Relaxed structures from a DFT study of an adlayer of NH on Si-terminated NiSi2(111)

They can include metastable forms and reference structures, such as a clean host or a free molecule. Learned potentials proposed many of the starting structures, and made any amorphous part.

A slab (H6N6Ni36Si72), relaxed in rev-vdW-DF2 with the first 54 atoms held:
120
Lattice="11.5344 0 0 -5.7672 9.9891 0 0 0 27.5" pbc="T T F"
Si 0 2.22 6
Si 3.845 2.22 6
Si 7.69 2.22 6
Si -1.922 5.55 6
Si 1.922 5.55 6
Si 5.767 5.55 6
Si -3.845 8.879 6
Si 0 8.879 6
Si 3.845 8.879 6
Ni 1.922 1.11 6.785
Ni 5.767 1.11 6.785
Ni 9.612 1.11 6.785
Ni 0 4.44 6.785
Ni 3.845 4.44 6.785
Ni 7.69 4.44 6.785
Ni -1.922 7.769 6.785
Ni 1.922 7.769 6.785
Ni 5.767 7.769 6.785
Si 0 0 7.57
Si 3.845 0 7.57
Si 7.69 0 7.57
Si -1.922 3.33 7.57
Si 1.922 3.33 7.57
Si 5.767 3.33 7.57
Si -3.845 6.659 7.57
Si 0 6.659 7.57
Si 3.845 6.659 7.57
Si 1.922 1.11 9.139
Si 5.767 1.11 9.139
Si 9.612 1.11 9.139
Si 0 4.44 9.139
Si 3.845 4.44 9.139
Si 7.69 4.44 9.139
Si -1.922 7.769 9.139
Si 1.922 7.769 9.139
Si 5.767 7.769 9.139
Ni 0 0 9.924
Ni 3.845 0 9.924
Ni 7.69 0 9.924
Ni -1.922 3.33 9.924
Ni 1.922 3.33 9.924
Ni 5.767 3.33 9.924
Ni -3.845 6.659 9.924
Ni 0 6.659 9.924
Ni 3.845 6.659 9.924
Si 0 2.22 10.709
Si 3.845 2.22 10.709
Si 7.69 2.22 10.709
Si -1.922 5.55 10.709
Si 1.922 5.55 10.709
Si 5.767 5.55 10.709
Si -3.845 8.879 10.709
Si 0 8.879 10.709
Si 3.845 8.879 10.709
Si 1.958 3.334 12.277
Si 5.813 3.313 12.288
Si 9.621 3.292 12.282
Si 0.038 6.647 12.269
Si -3.83 6.652 12.257
Si 3.867 6.683 12.283
Si -1.887 9.981 12.262
Si 1.935 9.978 12.293
Si 5.762 9.979 12.285
Ni 0.025 2.212 13.041
Ni 3.885 2.208 13.046
Ni -1.92 5.532 12.998
Ni 5.795 5.549 13.044
Ni -3.812 8.871 13.014
Ni 7.724 2.19 13.143
Ni 1.974 5.562 13.057
Ni 0.017 8.851 13.065
Ni 3.841 8.897 13.126
Si 1.952 1.101 13.802
Si 0.023 4.444 13.776
Si 5.777 1.06 13.931
Si 3.887 4.434 13.858
Si 7.7 4.428 13.915
Si -1.907 7.747 13.89
Si 5.782 7.768 13.857
Si 1.945 7.772 14.011
Si 9.66 1.111 14.056
Si -1.938 5.526 15.297
Si -3.812 8.848 15.314
Si 0.044 2.204 15.449
Si 3.881 2.194 15.417
Si 5.825 5.526 15.422
Si 2.02 5.573 15.447
Si 0.019 8.777 15.471
Si 7.655 2.152 15.55
Si 3.849 8.894 15.571
Ni 1.953 1.058 16.036
Ni 0.083 4.472 15.98
Ni 3.937 4.401 16.126
Ni 5.819 7.726 16.093
Ni 7.722 4.363 16.226
Ni -1.968 7.686 16.244
Ni 5.699 1.004 16.255
Ni 9.669 1.208 16.443
Ni 1.939 7.775 16.36
Si 1.977 3.354 16.877
Si -1.816 3.518 16.891
Si 7.671 0.037 17.034
Si 5.759 3.28 17.003
Si 3.91 6.582 16.984
Si -1.941 9.867 17.034
Si -3.839 6.946 17.303
Si -0.475 6.367 17.353
Si -5.014 9.847 17.59
N -0.874 4.677 17.945
N 7.406 5.396 17.935
N 2.417 0.448 18.031
N 10.853 0.646 18.005
N 0.918 7.089 17.976
N 6.6 8.137 18.059
H 2.526 1.294 18.605
H 1.515 6.569 18.63
H -0.293 4.289 18.7
H 8.001 5.058 18.697
H 10.307 0.227 18.767
H 5.941 7.774 18.759

A slab (H9N9Ni36Si72), relaxed in rev-vdW-DF2 with the first 54 atoms held:
126
Lattice="11.5344 0 0 -5.7672 9.9891 0 0 0 27.5" pbc="T T F"
Si 0 2.22 6
Si 3.845 2.22 6
Si 7.69 2.22 6
Si -1.922 5.55 6
Si 1.922 5.55 6
Si 5.767 5.55 6
Si -3.845 8.879 6
Si 0 8.879 6
Si 3.845 8.879 6
Ni 1.922 1.11 6.785
Ni 5.767 1.11 6.785
Ni 9.612 1.11 6.785
Ni 0 4.44 6.785
Ni 3.845 4.44 6.785
Ni 7.69 4.44 6.785
Ni -1.922 7.769 6.785
Ni 1.922 7.769 6.785
Ni 5.767 7.769 6.785
Si 0 0 7.57
Si 3.845 0 7.57
Si 7.69 0 7.57
Si -1.922 3.33 7.57
Si 1.922 3.33 7.57
Si 5.767 3.33 7.57
Si -3.845 6.659 7.57
Si 0 6.659 7.57
Si 3.845 6.659 7.57
Si 1.922 1.11 9.139
Si 5.767 1.11 9.139
Si 9.612 1.11 9.139
Si 0 4.44 9.139
Si 3.845 4.44 9.139
Si 7.69 4.44 9.139
Si -1.922 7.769 9.139
Si 1.922 7.769 9.139
Si 5.767 7.769 9.139
Ni 0 0 9.924
Ni 3.845 0 9.924
Ni 7.69 0 9.924
Ni -1.922 3.33 9.924
Ni 1.922 3.33 9.924
Ni 5.767 3.33 9.924
Ni -3.845 6.659 9.924
Ni 0 6.659 9.924
Ni 3.845 6.659 9.924
Si 0 2.22 10.709
Si 3.845 2.22 10.709
Si 7.69 2.22 10.709
Si -1.922 5.55 10.709
Si 1.922 5.55 10.709
Si 5.767 5.55 10.709
Si -3.845 8.879 10.709
Si 0 8.879 10.709
Si 3.845 8.879 10.709
Si 1.946 3.317 12.273
Si 5.821 3.284 12.282
Si 9.629 3.293 12.274
Si -3.824 6.648 12.256
Si 0.036 6.688 12.279
Si 3.849 6.664 12.274
Si -1.874 9.979 12.275
Si 1.947 9.974 12.298
Si 5.745 9.967 12.279
Ni 0.011 2.2 13.04
Ni 3.882 2.195 13.039
Ni -1.898 5.545 13.006
Ni 1.945 5.549 13.037
Ni 5.796 5.532 13.009
Ni -3.83 8.865 13.008
Ni 7.744 2.182 13.15
Ni 0.034 8.895 13.149
Ni 3.839 8.854 13.146
Si 1.946 1.094 13.77
Si 0.021 4.426 13.766
Si 3.869 4.426 13.771
Si -1.909 7.772 13.847
Si 7.735 4.425 13.851
Si 5.782 7.738 13.855
Si 5.801 1.113 14.043
Si 9.658 1.079 14.048
Si 1.932 7.742 14.044
Si 5.851 5.473 15.306
Si -1.863 5.598 15.304
Si -3.889 8.843 15.304
Si 0.017 2.19 15.42
Si 3.892 2.185 15.417
Si 1.96 5.547 15.418
Si 7.721 2.16 15.577
Si 0.071 8.862 15.574
Si 3.851 8.885 15.573
Ni 1.91 1.077 15.992
Ni 3.91 4.382 15.992
Ni 0.051 4.459 15.987
Ni 7.835 4.472 16.111
Ni 5.791 7.623 16.116
Ni -1.994 7.817 16.107
Ni 5.756 1.131 16.453
Ni 9.716 1.106 16.461
Ni 1.94 7.683 16.453
Si 3.792 0 16.836
Si 1.954 3.307 16.837
Si -1.824 3.374 16.842
Si 3.904 6.548 16.85
Si 1.961 9.97 17.099
Si -3.813 6.636 17.357
Si 5.709 4.148 17.528
Si -0.651 6.136 17.522
Si -4.952 9.628 17.529
N 2.436 0.314 17.989
N 10.93 0.448 17.972
N 5.717 2.512 17.967
N -0.873 4.397 17.988
N 4.314 5.208 17.993
N 0.762 6.96 17.963
N 7.15 5.088 18.057
N -2.185 6.917 18.053
N 6.672 7.908 18.057
H 2.503 1.111 18.635
H -0.218 3.944 18.639
H 3.591 4.863 18.638
H 6.385 2.25 18.702
H 0.654 7.668 18.7
H 4.604 9.988 18.707
H 7.753 4.688 18.785
H -2.14 7.639 18.781
H 6.024 7.59 18.787

A slab (H11N11Ni36Si72), relaxed in rev-vdW-DF2 with the first 54 atoms held:
130
Lattice="11.5344 0 0 -5.7672 9.9891 0 0 0 27.5" pbc="T T F"
Si 0 2.22 6
Si 3.845 2.22 6
Si 7.69 2.22 6
Si -1.922 5.55 6
Si 1.922 5.55 6
Si 5.767 5.55 6
Si -3.845 8.879 6
Si 0 8.879 6
Si 3.845 8.879 6
Ni 1.922 1.11 6.785
Ni 5.767 1.11 6.785
Ni 9.612 1.11 6.785
Ni 0 4.44 6.785
Ni 3.845 4.44 6.785
Ni 7.69 4.44 6.785
Ni -1.922 7.769 6.785
Ni 1.922 7.769 6.785
Ni 5.767 7.769 6.785
Si 0 0 7.57
Si 3.845 0 7.57
Si 7.69 0 7.57
Si -1.922 3.33 7.57
Si 1.922 3.33 7.57
Si 5.767 3.33 7.57
Si -3.845 6.659 7.57
Si 0 6.659 7.57
Si 3.845 6.659 7.57
Si 1.922 1.11 9.139
Si 5.767 1.11 9.139
Si 9.612 1.11 9.139
Si 0 4.44 9.139
Si 3.845 4.44 9.139
Si 7.69 4.44 9.139
Si -1.922 7.769 9.139
Si 1.922 7.769 9.139
Si 5.767 7.769 9.139
Ni 0 0 9.924
Ni 3.845 0 9.924
Ni 7.69 0 9.924
Ni -1.922 3.33 9.924
Ni 1.922 3.33 9.924
Ni 5.767 3.33 9.924
Ni -3.845 6.659 9.924
Ni 0 6.659 9.924
Ni 3.845 6.659 9.924
Si 0 2.22 10.709
Si 3.845 2.22 10.709
Si 7.69 2.22 10.709
Si -1.922 5.55 10.709
Si 1.922 5.55 10.709
Si 5.767 5.55 10.709
Si -3.845 8.879 10.709
Si 0 8.879 10.709
Si 3.845 8.879 10.709
Si 3.883 0.026 12.283
Si 11.513 0.012 12.299
Si -1.912 3.312 12.295
Si 1.929 3.323 12.277
Si 5.813 3.278 12.293
Si 3.858 6.627 12.272
Si 7.662 6.634 12.276
Si 0.008 6.68 12.264
Si 1.993 9.986 12.295
Ni 7.759 2.186 13.036
Ni -1.94 5.567 12.98
Ni 1.904 5.561 13.018
Ni -3.828 8.903 13.02
Ni 0.045 8.899 13.034
Ni 0.01 2.212 13.075
Ni 3.85 2.22 13.081
Ni 5.758 5.473 13.065
Ni 3.871 8.823 13.093
Si -0.031 4.449 13.838
Si 5.8 7.717 13.839
Si -1.889 7.773 13.789
Si 5.838 1.176 13.892
Si 3.794 4.441 13.927
Si 7.711 4.361 13.943
Si 1.93 1.169 13.959
Si 1.959 7.773 13.969
Si 9.601 1.041 14.15
Si -1.976 5.638 15.282
Si 1.858 5.561 15.347
Si 0.08 8.949 15.345
Si -3.789 9.042 15.321
Si 0.001 2.265 15.435
Si 3.863 2.288 15.489
Si 5.677 5.438 15.476
Si 4.016 8.655 15.555
Ni 6.187 7.552 16.016
Ni -1.887 7.921 16.028
Ni 5.827 1.261 16.125
Ni -0.138 4.529 16.112
Ni 3.696 4.501 16.216
Ni 7.74 4.525 16.188
Ni 1.913 1.336 16.291
Si 7.972 2.121 16.299
Ni 1.79 7.767 16.264
Ni 10.042 0.778 16.415
Si 3.834 0.017 16.94
Si 5.742 3.492 17.018
Si 0.07 6.436 17.177
Si 1.212 3.296 17.496
Si 1.273 9.807 17.455
N 9.172 2.19 17.648
Si -3.028 6.428 17.563
Si -4.801 9.062 17.66
Si -1.422 3.698 17.79
N -1.399 7.146 17.929
N 2.36 0.12 18.01
N 5.277 0.151 18.007
Si 3.121 5.871 18.023
N 5.222 9.763 18.002
N 2.709 4.123 18.057
N 7.112 7.358 18.143
N 8.724 4.796 18.231
N 1.528 6.713 18.17
H 4.577 9.044 18.365
H 9.09 1.608 18.49
H 3.365 3.567 18.621
H 6.274 6.845 18.55
H -1.297 7.907 18.61
H 5.229 0.775 18.824
N -0.036 3.257 18.779
H 7.999 4.404 18.843
H 2.371 0.617 18.906
N 4.391 6.449 18.907
H 1.502 7.393 18.939
H -0.069 2.529 19.5
H 4.137 7.04 19.709

A slab (H11N11Ni36Si72), relaxed in rev-vdW-DF2 with the first 54 atoms held:
130
Lattice="11.5344 0 0 -5.7672 9.9891 0 0 0 27.5" pbc="T T F"
Si 0 2.22 6
Si 3.845 2.22 6
Si 7.69 2.22 6
Si -1.922 5.55 6
Si 1.922 5.55 6
Si 5.767 5.55 6
Si -3.845 8.879 6
Si 0 8.879 6
Si 3.845 8.879 6
Ni 1.922 1.11 6.785
Ni 5.767 1.11 6.785
Ni 9.612 1.11 6.785
Ni 0 4.44 6.785
Ni 3.845 4.44 6.785
Ni 7.69 4.44 6.785
Ni -1.922 7.769 6.785
Ni 1.922 7.769 6.785
Ni 5.767 7.769 6.785
Si 0 0 7.57
Si 3.845 0 7.57
Si 7.69 0 7.57
Si -1.922 3.33 7.57
Si 1.922 3.33 7.57
Si 5.767 3.33 7.57
Si -3.845 6.659 7.57
Si 0 6.659 7.57
Si 3.845 6.659 7.57
Si 1.922 1.11 9.139
Si 5.767 1.11 9.139
Si 9.612 1.11 9.139
Si 0 4.44 9.139
Si 3.845 4.44 9.139
Si 7.69 4.44 9.139
Si -1.922 7.769 9.139
Si 1.922 7.769 9.139
Si 5.767 7.769 9.139
Ni 0 0 9.924
Ni 3.845 0 9.924
Ni 7.69 0 9.924
Ni -1.922 3.33 9.924
Ni 1.922 3.33 9.924
Ni 5.767 3.33 9.924
Ni -3.845 6.659 9.924
Ni 0 6.659 9.924
Ni 3.845 6.659 9.924
Si 0 2.22 10.709
Si 3.845 2.22 10.709
Si 7.69 2.22 10.709
Si -1.922 5.55 10.709
Si 1.922 5.55 10.709
Si 5.767 5.55 10.709
Si -3.845 8.879 10.709
Si 0 8.879 10.709
Si 3.845 8.879 10.709
Si 3.856 0 12.272
Si 7.756 0.012 12.314
Si 11.509 0.003 12.274
Si -1.908 3.307 12.294
Si 1.974 3.334 12.252
Si 5.864 3.269 12.343
Si 3.874 6.614 12.254
Si 7.626 6.647 12.282
Si 0.003 6.672 12.253
Ni 0.064 2.237 13.021
Ni -1.95 5.564 12.959
Ni 1.914 5.562 13.006
Ni 3.877 8.793 13.044
Ni -3.875 8.894 13.04
Ni 0.029 8.885 13.037
Ni 3.879 2.202 13.072
Ni 5.741 5.474 13.124
Ni 7.847 2.167 13.29
Si -0.024 4.482 13.792
Si -1.91 7.765 13.787
Si 5.807 1.121 13.871
Si 1.961 1.165 13.899
Si 3.785 4.418 13.929
Si 7.717 4.433 13.947
Si 1.94 7.767 13.945
Si 9.764 0.963 14.103
Si 5.794 7.666 14.136
Si 0.08 2.329 15.319
Si -1.972 5.645 15.26
Si 1.876 5.571 15.329
Si -3.839 9.08 15.31
Si 0.009 8.916 15.357
Si 3.803 2.28 15.502
Si 3.888 8.706 15.453
Si 5.607 5.519 15.563
Si 7.762 2.394 15.783
Ni -1.956 7.896 16.038
Ni 5.795 1.259 16.096
Ni -0.115 4.538 16.062
Ni 3.686 4.499 16.229
Ni 7.651 4.705 16.196
Ni 7.048 7.175 16.175
Ni 1.756 7.788 16.247
Ni 10.529 0.625 16.318
Ni 1.838 1.256 16.267
Si 3.832 0.001 16.946
N 9.132 2.147 17.012
Si 5.744 3.468 17.04
Si 0.104 6.409 17.185
Si 1.16 3.222 17.454
Si 1.213 9.807 17.46
Si -1.475 3.583 17.579
H 8.747 1.57 17.785
Si -3.008 6.365 17.803
Si -4.707 8.837 17.781
N 2.349 0.074 17.986
N 5.251 0.12 18.032
N -1.368 7.079 17.96
N 5.32 9.586 17.962
N 2.638 4.043 18.07
Si 3.132 5.78 18.079
N 8.754 4.662 18.222
N 1.569 6.681 18.165
H 4.593 8.931 18.281
N -0.177 3.019 18.622
H 3.291 3.454 18.604
N 7.298 7.327 18.65
H -1.249 7.857 18.621
H 8.041 4.223 18.819
H 2.358 0.575 18.881
H 5.201 0.734 18.857
H 6.426 6.794 18.908
H 1.542 7.347 18.945
N 4.384 6.325 19.002
H -0.255 2.178 19.204
H 4.121 6.95 19.774

A slab (H11N11Ni36Si72), relaxed in rev-vdW-DF2 with the first 54 atoms held:
130
Lattice="11.5344 0 0 -5.7672 9.9891 0 0 0 27.5" pbc="T T F"
Si 0 2.22 6
Si 3.845 2.22 6
Si 7.69 2.22 6
Si -1.922 5.55 6
Si 1.922 5.55 6
Si 5.767 5.55 6
Si -3.845 8.879 6
Si 0 8.879 6
Si 3.845 8.879 6
Ni 1.922 1.11 6.785
Ni 5.767 1.11 6.785
Ni 9.612 1.11 6.785
Ni 0 4.44 6.785
Ni 3.845 4.44 6.785
Ni 7.69 4.44 6.785
Ni -1.922 7.769 6.785
Ni 1.922 7.769 6.785
Ni 5.767 7.769 6.785
Si 0 0 7.57
Si 3.845 0 7.57
Si 7.69 0 7.57
Si -1.922 3.33 7.57
Si 1.922 3.33 7.57
Si 5.767 3.33 7.57
Si -3.845 6.659 7.57
Si 0 6.659 7.57
Si 3.845 6.659 7.57
Si 1.922 1.11 9.139
Si 5.767 1.11 9.139
Si 9.612 1.11 9.139
Si 0 4.44 9.139
Si 3.845 4.44 9.139
Si 7.69 4.44 9.139
Si -1.922 7.769 9.139
Si 1.922 7.769 9.139
Si 5.767 7.769 9.139
Ni 0 0 9.924
Ni 3.845 0 9.924
Ni 7.69 0 9.924
Ni -1.922 3.33 9.924
Ni 1.922 3.33 9.924
Ni 5.767 3.33 9.924
Ni -3.845 6.659 9.924
Ni 0 6.659 9.924
Ni 3.845 6.659 9.924
Si 0 2.22 10.709
Si 3.845 2.22 10.709
Si 7.69 2.22 10.709
Si -1.922 5.55 10.709
Si 1.922 5.55 10.709
Si 5.767 5.55 10.709
Si -3.845 8.879 10.709
Si 0 8.879 10.709
Si 3.845 8.879 10.709
Si 3.896 0.009 12.277
Si 7.775 0.013 12.335
Si 1.939 3.278 12.266
Si 5.826 3.261 12.322
Si 9.6 3.299 12.296
Si 3.827 6.615 12.26
Si -0.011 6.667 12.259
Si 7.638 6.663 12.255
Si 5.754 9.982 12.289
Ni -0.003 2.197 13.038
Ni 1.868 5.509 12.98
Ni -1.969 5.572 12.958
Ni -3.816 8.912 13.019
Ni 0.073 8.885 13.038
Ni 3.877 2.188 13.124
Ni 5.708 5.483 13.069
Ni 3.898 8.797 13.094
Ni 7.773 2.191 13.268
Si -0.092 4.426 13.796
Si 7.688 4.459 13.834
Si 5.841 7.721 13.826
Si -1.881 7.792 13.775
Si 1.9 1.163 13.932
Si 3.73 4.41 13.906
Si 1.984 7.695 13.888
Si 5.813 1.106 13.998
Si 9.647 0.972 14.108
Si 1.747 5.445 15.29
Si -2.084 5.697 15.27
Si -3.749 9.045 15.327
Si -0.069 2.225 15.406
Si 0.201 8.883 15.365
Si 3.9 2.26 15.527
Si 5.384 5.545 15.468
Si 4.131 8.547 15.615
Si 7.681 2.575 15.728
Ni 7.45 4.915 16.047
Ni 6.261 7.518 16.039
Ni -1.754 7.987 16.003
Ni -0.259 4.542 16.059
Ni 1.876 1.341 16.236
Ni 3.586 4.434 16.222
Ni 1.991 7.585 16.153
Ni 9.879 0.714 16.383
Ni 5.863 1.161 16.351
Si 3.802 0.101 16.794
Si 2.069 9.778 16.797
Si 5.698 3.555 17.035
N 8.935 2.413 17.107
Si -0.23 6.506 17.054
Si 1.075 3.275 17.411
Si -1.533 3.739 17.745
Si -4.798 9.081 17.697
Si -3.276 6.195 17.78
H 8.345 2.08 17.891
N -1.729 7.109 17.863
N 2.413 0.136 17.977
N 6.747 0.205 18.036
N 2.467 4.26 18.014
Si 2.776 6.029 17.991
N 1.19 6.893 18.048
N 5.261 9.855 18.042
N 6.996 7.383 18.279
H 4.637 9.198 18.534
N -0.198 3.024 18.629
H 6.087 6.952 18.593
H 1.154 7.739 18.633
H 3.068 3.816 18.721
N -2.715 4.758 18.668
H -1.636 7.727 18.676
H 6.955 0.83 18.822
H 2.465 0.648 18.863
N 4.057 6.551 18.888
H 8.05 4.182 19.033
H -0.281 2.121 19.112
H 3.828 7.215 19.637

A slab (H11N11Ni36Si72), relaxed in rev-vdW-DF2 with the first 54 atoms held:
130
Lattice="11.5344 0 0 -5.7672 9.9891 0 0 0 27.5" pbc="T T F"
Si 0 2.22 6
Si 3.845 2.22 6
Si 7.69 2.22 6
Si -1.922 5.55 6
Si 1.922 5.55 6
Si 5.767 5.55 6
Si -3.845 8.879 6
Si 0 8.879 6
Si 3.845 8.879 6
Ni 1.922 1.11 6.785
Ni 5.767 1.11 6.785
Ni 9.612 1.11 6.785
Ni 0 4.44 6.785
Ni 3.845 4.44 6.785
Ni 7.69 4.44 6.785
Ni -1.922 7.769 6.785
Ni 1.922 7.769 6.785
Ni 5.767 7.769 6.785
Si 0 0 7.57
Si 3.845 0 7.57
Si 7.69 0 7.57
Si -1.922 3.33 7.57
Si 1.922 3.33 7.57
Si 5.767 3.33 7.57
Si -3.845 6.659 7.57
Si 0 6.659 7.57
Si 3.845 6.659 7.57
Si 1.922 1.11 9.139
Si 5.767 1.11 9.139
Si 9.612 1.11 9.139
Si 0 4.44 9.139
Si 3.845 4.44 9.139
Si 7.69 4.44 9.139
Si -1.922 7.769 9.139
Si 1.922 7.769 9.139
Si 5.767 7.769 9.139
Ni 0 0 9.924
Ni 3.845 0 9.924
Ni 7.69 0 9.924
Ni -1.922 3.33 9.924
Ni 1.922 3.33 9.924
Ni 5.767 3.33 9.924
Ni -3.845 6.659 9.924
Ni 0 6.659 9.924
Ni 3.845 6.659 9.924
Si 0 2.22 10.709
Si 3.845 2.22 10.709
Si 7.69 2.22 10.709
Si -1.922 5.55 10.709
Si 1.922 5.55 10.709
Si 5.767 5.55 10.709
Si -3.845 8.879 10.709
Si 0 8.879 10.709
Si 3.845 8.879 10.709
Si 3.899 0.003 12.274
Si 7.77 0.014 12.333
Si 1.927 3.295 12.262
Si 5.823 3.261 12.319
Si 9.601 3.309 12.301
Si 3.851 6.625 12.262
Si 0.013 6.669 12.258
Si 7.655 6.654 12.262
Si 5.768 9.984 12.285
Ni 1.911 5.522 12.987
Ni -1.948 5.583 12.964
Ni -3.808 8.904 13.031
Ni 0.072 8.877 13.047
Ni -0.012 2.202 13.051
Ni 3.841 2.198 13.072
Ni 5.736 5.48 13.059
Ni 3.896 8.817 13.09
Ni 7.77 2.197 13.235
Si -0.041 4.441 13.794
Si 5.825 7.715 13.842
Si -1.869 7.784 13.794
Si 5.791 1.11 13.92
Si 1.895 1.172 13.938
Si 3.796 4.411 13.91
Si 7.694 4.455 13.897
Si 1.99 7.714 13.902
Si 9.658 0.988 14.122
Si 1.86 5.462 15.303
Si -1.983 5.678 15.264
Si -3.748 9.061 15.33
Si -0.037 2.227 15.431
Si 0.152 8.843 15.402
Si 3.896 2.229 15.477
Si 5.602 5.463 15.467
Si 4.052 8.599 15.585
Si 7.854 2.264 15.828
Ni 6.226 7.55 16.03
Ni -1.864 7.914 16.044
Ni -0.161 4.541 16.052
Ni 7.654 4.672 16.106
Ni 5.885 1.103 16.22
Ni 3.703 4.41 16.205
Ni 1.937 7.621 16.166
Ni 1.894 1.325 16.258
Ni 9.865 0.735 16.412
Si 3.855 0.086 16.837
Si 1.947 9.806 16.93
Si 5.769 3.369 16.993
Si 0.041 6.481 17.102
N 9.01 2.351 17.28
Si 1.131 3.282 17.456
Si -3.025 6.5 17.621
Si -4.784 9.152 17.641
Si -1.516 3.772 17.668
N 2.426 0.18 17.982
N 2.648 4.094 18.024
Si 3.037 5.836 18.043
N -1.387 7.161 17.978
N 5.253 9.861 18.001
H 8.463 2.064 18.11
N 1.481 6.716 18.136
N 8.644 4.846 18.187
N 7.117 7.447 18.167
H 4.639 9.231 18.533
H 3.285 3.542 18.616
N 5.992 3.507 18.637
H 7.807 4.369 18.61
H 6.311 6.924 18.594
N -0.178 3.224 18.674
H -1.265 7.88 18.698
H 1.476 7.461 18.841
H 2.475 0.691 18.869
N 4.326 6.341 18.936
H 5.544 4.33 19.076
H -0.264 2.459 19.351
H 4.126 7.112 19.584

A slab (H13N13Ni36Si72), relaxed in rev-vdW-DF2 with the first 54 atoms held:
134
Lattice="11.5344 0 0 -5.7672 9.9891 0 0 0 27.5" pbc="T T F"
Si 0 2.22 6
Si 3.845 2.22 6
Si 7.69 2.22 6
Si -1.922 5.55 6
Si 1.922 5.55 6
Si 5.767 5.55 6
Si -3.845 8.879 6
Si 0 8.879 6
Si 3.845 8.879 6
Ni 1.922 1.11 6.785
Ni 5.767 1.11 6.785
Ni 9.612 1.11 6.785
Ni 0 4.44 6.785
Ni 3.845 4.44 6.785
Ni 7.69 4.44 6.785
Ni -1.922 7.769 6.785
Ni 1.922 7.769 6.785
Ni 5.767 7.769 6.785
Si 0 0 7.57
Si 3.845 0 7.57
Si 7.69 0 7.57
Si -1.922 3.33 7.57
Si 1.922 3.33 7.57
Si 5.767 3.33 7.57
Si -3.845 6.659 7.57
Si 0 6.659 7.57
Si 3.845 6.659 7.57
Si 1.922 1.11 9.139
Si 5.767 1.11 9.139
Si 9.612 1.11 9.139
Si 0 4.44 9.139
Si 3.845 4.44 9.139
Si 7.69 4.44 9.139
Si -1.922 7.769 9.139
Si 1.922 7.769 9.139
Si 5.767 7.769 9.139
Ni 0 0 9.924
Ni 3.845 0 9.924
Ni 7.69 0 9.924
Ni -1.922 3.33 9.924
Ni 1.922 3.33 9.924
Ni 5.767 3.33 9.924
Ni -3.845 6.659 9.924
Ni 0 6.659 9.924
Ni 3.845 6.659 9.924
Si 0 2.22 10.709
Si 3.845 2.22 10.709
Si 7.69 2.22 10.709
Si -1.922 5.55 10.709
Si 1.922 5.55 10.709
Si 5.767 5.55 10.709
Si -3.845 8.879 10.709
Si 0 8.879 10.709
Si 3.845 8.879 10.709
Si 7.725 0.032 12.294
Si -1.906 3.344 12.293
Si 1.949 3.307 12.252
Si 5.81 3.343 12.314
Si -0.014 6.64 12.286
Si 3.857 6.64 12.27
Si 7.67 6.635 12.286
Si -5.748 9.971 12.283
Si -1.885 9.976 12.275
Ni 0.038 2.206 13.014
Ni 3.849 2.205 13.04
Ni 1.922 5.51 12.984
Ni -3.794 8.855 13.026
Ni 0.04 8.864 13.047
Ni 3.853 8.853 13.017
Ni 7.749 2.27 13.105
Ni 5.746 5.542 13.127
Ni -1.956 5.564 13.081
Si 5.813 1.126 13.794
Si 1.95 7.717 13.843
Si 1.914 1.103 13.877
Si 9.64 1.073 13.867
Si -0.025 4.421 13.86
Si 3.832 4.432 13.946
Si -1.886 7.801 13.948
Si 5.791 7.781 13.89
Si 7.667 4.511 14.126
Si 1.895 5.44 15.301
Si -0.039 2.209 15.378
Si 3.848 2.234 15.36
Si 3.807 8.84 15.425
Si -3.757 8.958 15.369
Si 0.133 8.963 15.412
Si -2.013 5.717 15.476
Si 5.611 5.756 15.608
Si 7.837 2.558 15.793
Ni 6.029 1.216 15.985
Ni 9.616 1.034 16.091
Ni -0.107 4.502 16.13
Ni 1.878 7.642 16.06
Ni 5.807 8.058 16.118
Ni 1.934 1.228 16.159
Ni -1.766 8.085 16.215
Ni 3.776 4.404 16.253
Ni 7.606 4.872 16.427
Si 1.988 9.852 16.917
Si 3.868 0.295 17.063
Si 0.181 6.439 17.115
Si 5.503 3.055 17.164
N 9.019 2.487 17.278
Si 1.276 3.132 17.352
N 4.978 1.439 17.916
Si -1.237 3.605 17.885
H 8.401 2.176 18.049
N 2.681 4.035 18.024
N 6.562 4.099 18.009
N -1.229 7.104 17.962
Si -4.33 8.566 17.966
N 5.534 8.763 17.956
N 2.412 0.043 18.12
Si 3.113 5.766 18.12
Si -2.685 6.054 18.108
N 1.656 6.776 18.051
H 4.989 8.015 18.427
H 6.004 4.806 18.531
N 1.616 9.738 18.547
H 5.671 1.008 18.57
N 0.099 2.76 18.611
H 1.674 7.671 18.596
H 3.225 3.495 18.711
H -1.057 7.693 18.786
N -3.791 7.168 18.869
H 2.324 0.577 18.994
N -2.091 4.68 19.003
N 4.364 6.14 19.122
H 0.062 1.905 19.169
H 6.883 6.7 19.202
H 2.379 9.852 19.224
H 8.667 4.183 19.462
H 4.127 6.74 19.921
